Relaxed structures: NbPtAu

Films of NbPtAu were cut with (001) or (010) faces. Each has the bulk's composition, and bare surfaces. Indices refer to the conventional cell of the ordered crystal (Cmcm). The in-plane lattice was held at the bulk's, and all atoms relaxed.

The (010) surface of NbPtAu (Cmcm), 14.9 Å film, relaxed in r2SCAN (VASP):
12
Lattice="4.6664 0 0 0 2.8185 0 0 0 26.3867" pbc="T T F"
Pt 3.5 1.409 6.578
Nb 1.167 0 7.27
Au 3.5 0 9.025
Au 1.167 1.409 9.858
Nb 3.5 1.409 11.59
Pt 1.167 0 12.407
Pt 3.5 0 13.98
Nb 1.167 1.409 14.797
Au 3.5 1.409 16.529
Au 1.167 0 17.362
Nb 3.5 0 19.117
Pt 1.167 1.409 19.808

The (010) surface of NbPtAu (Cmcm), 14.9 Å film, relaxed in PBEsol (Quantum ESPRESSO):
12
Lattice="4.6195 0 0 0 2.7985 0 0 0 26.3867" pbc="T T F"
Pt 3.465 1.399 6.621
Nb 1.155 0 7.315
Au 3.465 0 9.045
Au 1.155 1.399 9.891
Nb 3.465 1.399 11.589
Pt 1.155 0 12.416
Pt 3.465 0 13.971
Nb 1.155 1.399 14.798
Au 3.465 1.399 16.496
Au 1.155 0 17.342
Nb 3.465 0 19.071
Pt 1.155 1.399 19.766
